Relaxed surfaces of Ag15Cd4O20 (R3)

Miller indices refer to the conventional cell with roughly a = 8.4 Å, c = 51.4 Å. A slab's termination, or an adsorbate's site, needn't be the most stable one. Unless it was free, the lattice is the bulk crystal's, which may come from another functional.

A (0001) slab (30 Ag, 8 Cd and 40 O atoms), relaxed in r2SCAN with the first 32 atoms held:
78
Lattice="8.3711 0 0 -4.1856 7.2496 0 0 0 29.9185" pbc="T T F"
O 0 0 12.177
Ag -1.014 1.84 12.278
Ag 3.099 5.451 12.278
Ag -2.085 7.208 12.278
O 4.203 0.213 12.427
O 2.269 3.503 12.427
O 6.085 3.533 12.427
Cd 4.186 2.417 13.113
O 1.885 1.057 14.079
O 6.513 1.104 14.079
Ag 1.024 3.01 14.053
Ag -2.091 4.858 14.053
O 4.158 5.088 14.079
Ag 1.067 6.631 14.053
O 0 4.833 14.199
Cd 0 0 14.954
O 4.186 2.417 15.406
Ag 3.12 0.623 15.742
Ag 6.272 2.39 15.742
Ag 3.165 4.236 15.742
O 0.017 2.541 15.86
O -1.994 5.964 15.86
O 1.977 5.994 15.86
Cd 0 4.833 16.553
O 0 0 17.357
Ag 6.264 0.037 17.543
Ag 1.086 1.806 17.543
Ag 5.207 5.406 17.543
O 4.159 0.298 17.56
O 2.364 3.499 17.56
O 6.034 3.452 17.56
Cd 4.186 2.417 18.477
O 0 0 7.231
Ag 6.28 0.001 7.254
Ag 1.046 1.811 7.254
Ag -3.14 5.438 7.254
O 4.238 0.238 7.425
O 2.272 3.46 7.425
O 6.046 3.552 7.425
Cd 4.186 2.417 7.959
O 0 4.833 8.765
Ag -1.052 3.096 8.933
Ag 2.03 4.791 8.933
Ag -0.978 6.612 8.933
O 2.131 1.084 9.031
O 6.367 1.304 9.031
O 4.058 4.862 9.031
Cd 0 0 9.672
O 0.03 2.304 10.504
O -2.205 6.071 10.504
O 2.175 6.123 10.504
Ag 5.24 0.62 10.637
Ag 2.102 2.402 10.637
O 4.186 2.417 10.598
Ag 5.215 4.228 10.637
O 0 4.833 18.789
Ag -1.022 3.025 19.167
Ag 2.077 4.852 19.167
Ag -1.055 6.622 19.167
O 1.975 1.126 19.399
O 6.409 1.147 19.399
O 4.173 4.977 19.399
Cd 0 0 20.18
O 4.186 2.417 20.802
O 0.106 2.554 20.844
O -2.027 5.881 20.844
O 1.921 6.064 20.844
Ag 5.164 0.582 20.981
Ag 2.108 2.486 20.981
Ag 5.285 4.181 20.981
Cd 0 4.833 22.071
O 0 0 22.497
O -1.891 3.7 22.545
O 1.927 3.762 22.545
O -0.036 7.038 22.545
Ag 2.101 0.013 22.597
Ag 7.309 1.813 22.597
Ag 3.147 5.424 22.597

A (0001) slab (30 Ag, 8 Cd and 40 O atoms), relaxed in r2SCAN with the first 32 atoms held:
78
Lattice="8.3711 0 0 -4.1856 7.2496 0 0 0 30.0888" pbc="T T F"
Cd 0 4.833 11.576
O 0 0 12.38
Ag 6.264 0.037 12.566
O 4.159 0.298 12.583
Ag 1.086 1.806 12.566
O 2.364 3.499 12.583
O 6.034 3.452 12.583
Ag 5.207 5.406 12.566
Cd 4.186 2.417 13.5
O 0 4.833 13.842
Ag -1.053 3.023 14.224
Ag 2.094 4.826 14.224
Ag -1.041 6.65 14.224
O 1.935 1.127 14.414
O 6.428 1.113 14.414
O 4.194 5.01 14.414
Cd 0 0 15.101
O 4.186 2.417 15.792
O -0.004 2.603 16.009
O 1.934 5.945 16.009
O -1.929 5.952 16.009
Ag 5.204 0.582 16.064
Ag 2.088 2.451 16.064
Ag 5.265 4.216 16.064
Cd 0 4.833 16.943
O 0 0 17.402
Ag -1.037 1.829 17.69
O -1.93 3.71 17.741
O 1.938 3.723 17.741
Ag 3.12 5.437 17.69
O -0.008 7.066 17.741
Ag -2.083 7.233 17.69
O 0 0 7.189
Ag -1.033 1.807 7.382
Ag 3.137 5.452 7.382
Ag -2.104 7.241 7.382
O 4.142 0.257 7.611
O 2.337 3.534 7.611
O 6.077 3.459 7.611
Cd 4.186 2.417 8.089
Ag 1.046 3.064 9.115
Ag -2.055 4.811 9.115
O 0 4.833 9.133
Ag 1.009 6.623 9.115
O 6.422 0.998 9.234
O 1.839 1.189 9.234
O 4.296 5.063 9.234
Cd 0 0 9.925
O 4.186 2.417 10.557
Ag 3.105 0.656 10.802
Ag 6.25 2.361 10.802
Ag 3.201 4.233 10.802
O -0.01 2.597 10.863
O 1.942 5.942 10.863
O -1.931 5.96 10.863
Ag 0.999 3.003 19.445
Ag -2.085 4.883 19.445
Ag 1.085 6.614 19.445
O 1.871 1.126 19.466
O 6.461 1.058 19.466
O 4.225 5.066 19.466
O 0 4.833 19.555
Cd 0 0 20.45
Ag 3.176 0.649 21.043
O -0.131 2.341 21.041
Ag 6.221 2.426 21.043
Ag 3.159 4.174 21.043
O 2.224 5.965 21.041
O -2.092 6.193 21.041
O 4.186 2.417 21.065
Cd 0 4.833 22.077
O 1.883 3.685 22.549
O -1.935 3.777 22.549
O 0.053 7.037 22.549
Ag 6.275 0.031 22.809
Ag 1.075 1.799 22.809
Ag 5.206 5.419 22.809
O 0 0 22.915

A (10-11) slab (60 Ag, 16 Cd and 80 O atoms), relaxed in r2SCAN with the first 74 atoms held:
156
Lattice="8.3711 0 0 -4.1856 17.4165 0 0 0 29.3913" pbc="T T F"
O 4.186 5.484 11.366
Ag 6.286 5.59 11.393
O -1.929 14.388 11.429
O 1.934 14.389 11.436
Cd 4.186 3.077 11.703
Ag 1.067 7.428 11.718
Ag 3.12 16.124 11.705
O 0.005 0.519 11.797
Ag 2.077 0.56 12.043
O 4.186 0.709 12.035
O -1.994 9.31 12.128
O 1.977 9.306 12.098
Ag 7.365 2.264 12.442
Ag 5.207 11.054 12.447
Cd 0 15.468 12.407
O 4.194 12.94 12.583
O 2.214 3.961 12.745
O 6.171 3.958 12.721
O 0 12.397 12.838
Ag 2.094 12.777 12.791
Ag 3.099 5.834 13.133
Ag -3.107 14.684 13.141
O 4.158 7.667 13.242
Cd 0 10.154 13.152
O -1.93 16.415 13.409
O 1.938 16.413 13.396
Ag 6.28 7.674 13.474
O 0 7.822 13.479
Ag 5.229 0.816 13.87
Ag 3.165 9.433 13.855
O 0 2.435 14.233
Ag 2.06 2.517 14.249
O 4.179 2.585 14.251
O 2.364 11.336 14.333
O -2.338 11.343 14.379
Ag 5.262 4.358 14.568
Ag -1.053 13.027 14.577
O -0.004 14.853 14.746
Ag 2.088 14.928 14.888
O 6.085 6.247 15.012
O 2.269 6.251 15.041
O 4.186 14.664 14.96
Ag 1.024 7.93 15.304
Cd 4.186 12.394 15.278
Ag -1.037 16.625 15.279
O 0.017 9.785 15.518
O 4.186 9.353 15.704
Ag -2.099 9.689 15.683
O 2.317 1.077 15.78
O 6.049 1.076 15.772
Ag 7.318 2.759 15.976
Cd 4.186 7.082 16.022
Ag 1.086 11.554 16.012
Ag 2.072 4.607 16.345
O 4.186 4.555 16.376
O -1.944 13.48 16.442
O 1.935 13.478 16.429
O -0.014 4.49 16.518
Cd 4.186 2.123 16.717
Ag -1.014 6.335 16.709
Ag -3.167 15.188 16.739
O 0 16.594 17.13
Ag 2.102 16.881 17.106
O -1.858 8.22 17.188
O 1.885 8.227 17.235
O 4.178 16.955 17.264
Ag 1.065 1.315 17.433
Ag 3.12 9.934 17.434
Cd 0 14.315 17.449
O 4.159 11.78 17.503
O 2.13 3.081 17.79
O 6.248 3.079 17.777
O 0 11.62 17.827
Ag -2.107 11.799 17.764
O 1.819 10.304 7.459
Ag 3.179 11.905 7.533
O 4.243 13.711 7.843
O 0.001 13.636 7.927
Ag -2.048 13.803 7.869
O 6.448 5.177 8.026
Ag 5.073 6.746 8.19
Cd 0.097 11.377 8.201
Ag 3.218 15.533 8.199
O -0.13 8.475 8.525
Ag 1.892 8.592 8.524
O 1.84 0.023 8.733
O 3.925 8.482 8.691
Ag 5.148 10.203 8.71
O 2.458 17.387 8.729
Ag 3.171 1.634 8.87
Cd -0.209 6.142 8.935
O -2.022 11.875 8.928
Ag 6.302 3.559 9.229
O 4.265 3.399 9.253
O -0.031 3.507 9.314
Ag 3.093 5.159 9.342
O 2.089 12.462 9.427
Cd 0.042 1.127 9.46
O 1.861 6.882 9.635
Ag 0.969 14.149 9.634
Ag -2.071 15.876 9.995
O 4.306 15.519 10.11
O -0.004 15.941 10.06
Ag 5.294 0.279 10.238
O 6.192 7.271 10.175
Cd 4.231 13.188 10.183
Ag -1.03 8.936 10.323
O 0.032 10.669 10.508
O 6.29 2.048 10.62
O 2.025 2.165 10.735
Ag 2.088 10.798 10.682
O 4.155 10.809 10.672
Cd 4.13 8.029 10.94
Ag -1.102 12.435 10.928
Ag 0.975 3.856 11.087
O -0.017 5.646 11.264
Ag 3.2 13.542 18.088
Ag 5.268 4.917 18.189
Cd 0.002 9.301 18.163
O 4.23 6.743 18.29
O 0.132 6.499 18.438
Ag 2.163 6.601 18.503
O 2.306 15.302 18.502
O -2.259 15.423 18.652
Ag 5.226 8.461 18.845
Cd 0.037 4.144 18.917
Ag -1.1 17.13 18.905
O 4.205 1.471 18.962
O -0.086 1.789 19.102
O -2.149 10.195 19.103
Ag 6.27 1.537 19.159
Ag 3.27 3.243 19.533
O 2.346 10.551 19.462
Cd 4.172 16.48 19.645
O 2.166 4.942 19.761
Ag 1.102 12.247 19.76
O -0.081 14.029 19.784
O 6.491 5.226 19.87
O 4.226 13.566 19.865
Ag -2.123 13.809 19.927
Ag -0.963 7.065 20.322
Cd 4.389 11.249 20.305
Ag 1.024 15.779 20.254
O 0.155 8.9 20.419
O 2.317 17.396 20.444
O 1.811 0.084 20.457
Ag 2.187 8.827 20.581
O 4.205 8.962 20.56
Ag -0.878 10.654 20.922
Ag 1.062 1.942 20.993
O 4.343 3.393 21.185
Ag 6.318 3.654 21.248
O -2.167 12.233 21.175
O 0.046 3.758 21.382
Ag 1.115 5.556 21.529
O 2.058 7.28 21.781

A (10-14) slab (60 Ag, 16 Cd and 80 O atoms), relaxed in r2SCAN with the first 58 atoms held:
156
Lattice="8.3711 0 0 0 19.772 0 0 0 27.2624" pbc="T T F"
Ag 5.271 0.654 11.391
Ag 3.179 10.474 11.438
O 4.191 8.615 11.47
O 0 8.878 11.623
O 4.203 18.599 11.573
Cd 4.186 3.749 11.727
Ag 6.263 8.742 11.685
Ag 2.086 18.57 11.761
O 0 18.264 11.903
Ag 3.12 6.893 12.042
Ag 5.21 16.793 12.047
O 1.934 5.179 12.421
O 6.442 5.176 12.415
O 1.9 15.119 12.385
O 6.454 15.134 12.411
O 8.344 1.407 12.698
Ag 7.33 3.277 12.679
Ag 1.077 13.198 12.658
Ag 2.078 1.519 12.934
Cd 0 6.537 12.934
O 4.186 11.285 13.044
Ag 6.245 11.366 13.029
O 8.364 11.431 13.007
Cd 0 16.264 13.024
O 4.186 1.375 13.057
Ag 1.043 9.644 13.294
Ag 7.305 19.434 13.303
O 1.938 7.776 13.512
O 6.441 7.783 13.524
O 2.328 17.747 13.696
O 6.071 17.771 13.738
Ag 5.265 6.072 13.903
Ag 3.171 15.817 13.935
O 4.194 4.245 14.016
Ag 6.258 14.075 14.223
Cd 4.186 19.051 14.232
Ag 2.094 4.169 14.27
O 0 14.037 14.272
O 4.172 14.029 14.427
O 0 3.832 14.451
Ag 5.207 2.439 14.574
Ag 3.132 12.219 14.55
O 1.977 0.683 14.884
O 6.377 0.698 14.91
O 1.863 10.577 14.971
O 6.503 10.581 14.979
Ag 7.334 8.657 15.19
Ag 1.067 18.567 15.212
O 8.367 6.813 15.337
O 0.017 16.742 15.282
Ag 2.088 6.935 15.442
Cd 0 11.895 15.472
Cd 0 1.856 15.558
O 4.186 6.715 15.605
O 4.186 16.628 15.59
Ag 6.286 16.737 15.577
Ag 7.318 5.05 15.843
Ag 1.036 14.987 15.85
O 2.103 4.389 7.476
O 6.628 14.371 7.519
Ag 1.1 2.692 7.713
Ag 7.373 12.425 7.702
O 0.043 0.896 7.863
Ag 6.31 0.754 7.967
O 0.009 10.607 8.014
Ag 2.102 10.708 8.034
Cd 8.266 15.606 8.035
Ag 0.904 18.744 8.134
O 4.263 0.369 8.248
O 4.139 10.521 8.207
Ag 7.344 8.775 8.34
O 1.639 16.766 8.382
O 6.222 16.946 8.631
O 2.444 7.026 8.828
O 6.054 7.18 8.786
Ag 5.305 15.126 8.873
Ag 3.156 5.126 8.959
O 4.327 13.363 9.024
Ag 6.201 3.382 9.107
Cd 4.206 8.421 9.068
O 4.123 3.351 9.22
Cd 4.291 18.201 9.186
O 8.258 3.259 9.333
Ag 2.286 13.319 9.312
O 0.19 13.247 9.376
Ag 3.148 1.536 9.524
Ag 5.219 11.587 9.563
O 2.055 9.606 9.927
O 6.214 9.855 9.932
O 1.979 19.642 9.961
O 6.582 19.562 10.015
Ag 1.094 7.83 10.159
O 4.115 16.158 10.204
Ag 7.33 17.672 10.235
Cd 0.038 1.152 10.323
Cd 0.026 11.01 10.389
Ag 2.016 15.944 10.354
Ag 6.287 6.065 10.479
O 8.295 15.863 10.466
O 4.231 5.76 10.63
O 8.341 6.144 10.588
Ag 0.981 4.309 10.762
Ag 7.334 14.095 10.828
O 2.163 2.56 11.059
O 6.441 12.26 11.094
O 6.108 2.536 11.199
O 1.997 12.106 11.172
O 2.037 13.203 16.033
O 6.261 13.132 16.115
O 6.086 3.449 16.164
O 2.367 3.417 16.277
Ag 3.218 1.485 16.441
Ag 5.22 11.359 16.379
O 4.145 19.367 16.487
O 4.238 9.611 16.746
Ag 2.174 9.533 16.849
Cd 4.181 14.469 16.839
Ag 6.235 19.446 16.836
O 8.347 19.585 16.755
Cd 4.225 4.682 16.866
Ag 5.249 7.824 16.971
O 0.084 9.241 16.997
Ag 3.093 17.636 17.013
O 1.947 6.062 17.341
O 6.246 6.09 17.262
O 6.266 15.609 17.345
O 2.235 15.807 17.312
Ag 1.084 4.226 17.723
Ag 7.357 13.907 17.708
O 8.282 12.032 17.821
O 4.069 12.27 17.833
O 0.162 2.341 17.875
Ag 2.001 12.141 18.043
O 4.391 2.137 18.078
Ag 6.447 2.281 18.113
Cd 8.277 7.205 18.06
Ag 1.119 0.548 18.3
Ag 7.289 10.324 18.323
O 2.183 18.624 18.541
O 6.327 8.572 18.591
O 2.55 8.832 18.841
O 5.784 18.713 18.779
Ag 5.14 16.722 18.943
Ag 3.289 6.866 19.024
O 8.308 5.239 19.072
Cd 4.016 0.047 19.201
O 4.148 4.932 19.168
Ag 6.262 4.93 19.231
Cd 4.34 9.943 19.158
O 0.049 14.585 19.221
Ag 2.04 14.775 19.182
O 4.144 14.874 19.256
Ag 3.106 3.154 19.532
Ag 5.231 13.096 19.542
O 6.015 11.146 19.679
O 2.292 1.271 19.789

A (01-12) slab (60 Ag, 16 Cd and 80 O atoms), relaxed in r2SCAN with the first 61 atoms held:
156
Lattice="8.3711 0 0 0 17.9124 0 0 0 28.4078" pbc="T T F"
O 1.885 6.471 11.445
Ag 3.179 0.972 11.645
Ag 1.086 10.009 11.658
O 4.203 4.652 11.811
O 8.367 13.539 11.82
O 0 4.354 11.949
O 4.186 13.28 11.941
Ag 2.1 4.441 12.017
Ag 2.088 13.551 11.981
Ag 3.12 7.955 12.311
Ag 1.043 16.986 12.372
O 1.986 2.413 12.579
O 6.399 2.406 12.602
Cd 0 7.028 12.699
O 1.935 11.605 12.811
O 6.428 11.601 12.824
Ag 7.334 14.949 13.019
Ag 5.252 5.994 13.051
O 4.159 9.619 13.115
O 0 9.343 13.347
O 4.186 0.412 13.354
Ag 6.245 0.48 13.401
O 8.364 0.542 13.431
Ag 6.264 9.531 13.361
Ag 7.285 3.967 13.708
Ag 5.204 13.047 13.78
Cd 0 11.962 14.081
O 2.192 7.554 14.181
O 6.162 7.562 14.152
O 1.863 16.462 14.219
O 6.503 16.46 14.227
Ag 1.077 2.04 14.432
Ag 3.144 10.956 14.422
O 8.344 5.602 14.543
O 0 14.179 14.702
Ag 2.095 5.515 14.759
O 4.186 5.649 14.822
Ag 2.102 14.451 14.796
O 4.178 14.456 14.97
Ag 3.132 0.01 15.08
Ag 1.021 9.024 15.172
Cd 4.186 7.917 15.457
Cd 0 17.042 15.505
O 1.9 3.592 15.595
O 6.454 3.584 15.624
O 2.256 12.487 15.576
O 6.119 12.485 15.583
Ag 7.351 6.974 15.813
Ag 5.25 16.015 15.837
O 4.186 10.098 16.068
O 0.008 10.697 16.052
O 0 1.494 16.167
Ag 6.258 1.555 16.16
Ag 6.28 10.464 16.178
O 4.172 1.378 16.271
Ag 5.21 5.017 16.538
Ag 7.306 13.966 16.525
Cd 0 3.952 16.856
Cd 4.186 13.084 16.905
O 2.063 17.494 16.859
O 6.316 17.49 16.871
O 5.93 0.625 7.302
O 6.601 9.511 7.364
Ag 5.547 3.899 7.524
O 4.502 7.474 7.829
Ag 6.483 7.57 7.908
Ag 5.929 16.593 7.884
O 3.902 16.74 7.891
O 0.158 7.637 7.952
O 7.922 16.405 8.057
Ag 7.291 1.899 8.175
Ag 5.347 10.955 8.195
Ag 7.194 13.263 8.23
O 5.705 14.65 8.341
Cd 0.106 9.789 8.537
Cd 4.176 1.006 8.608
O 6.301 5.639 8.608
Ag 3.431 8.98 8.691
Ag 0.857 17.909 8.686
O 2.167 5.425 8.825
O 1.904 14.38 8.799
O 0.186 11.924 8.996
Ag 2.058 3.44 9.221
O 4.109 3.365 9.19
Ag 2.177 12.394 9.158
O 0.016 3.287 9.315
O 4.197 12.401 9.291
O 2.16 1.424 9.641
Cd 4.197 5.951 9.578
Ag 1.045 6.927 9.623
Ag 3.054 15.944 9.559
O 2.307 10.417 9.751
Cd 0.043 15.163 9.862
O 6.126 1.446 10.134
Ag 7.408 4.937 10.217
Ag 5.103 14.036 10.223
O 6.153 10.347 10.262
O 4.131 17.421 10.512
O 4.246 8.117 10.626
O 0.054 8.455 10.593
Ag 6.31 8.353 10.719
Ag 6.188 17.398 10.729
O 8.278 17.57 10.769
Ag 7.386 11.901 10.946
Ag 5.154 2.991 11.034
O 6.405 15.397 11.146
Cd 4.181 11 11.238
O 1.958 15.507 11.248
Cd 8.341 1.956 11.281
O 6.534 6.407 11.415
O 6.558 8.513 16.998
Ag 3.223 3.007 17.115
O 1.728 8.541 17.114
Ag 1.041 12.083 17.191
O 8.356 15.613 17.348
O 0.03 6.158 17.386
Ag 2.063 6.526 17.474
O 4.174 6.692 17.468
Ag 2.065 15.516 17.487
O 4.137 15.644 17.498
Ag 1.009 1.039 17.95
Ag 3.032 10.066 18.007
O 2.345 4.573 18.066
O 2.231 13.526 18.064
O 6.091 13.531 18.233
Cd 4.213 0.053 18.528
Ag 5.3 8.065 18.614
Cd 8.335 9.081 18.626
Ag 7.378 16.995 18.576
O 6.022 4.584 18.666
O 8.312 2.715 18.816
O 8.268 11.391 18.793
O 4.234 2.498 18.93
Ag 6.271 2.547 18.988
Ag 6.252 11.635 18.986
O 4.207 11.653 19.195
O 6.252 0.571 19.419
Ag 5.119 15.004 19.409
Ag 7.355 6.02 19.459
O 2.118 0.384 19.56
Cd 4.089 5.164 19.56
O 6.25 9.714 19.706
Ag 0.994 4.153 19.939
Ag 3.141 13.223 20.094
O 0.169 7.533 20.189
O 2.173 9.503 20.155
Ag 1.945 16.363 20.232
O 8.324 16.447 20.213
O 3.96 16.453 20.246
Ag 2.158 7.453 20.391
O 4.209 7.489 20.355
Ag 2.769 2.181 20.59
Cd 4.276 9.777 20.638
Ag 1.158 11.454 20.601
O 2.331 5.476 20.813
O 1.97 14.53 20.996
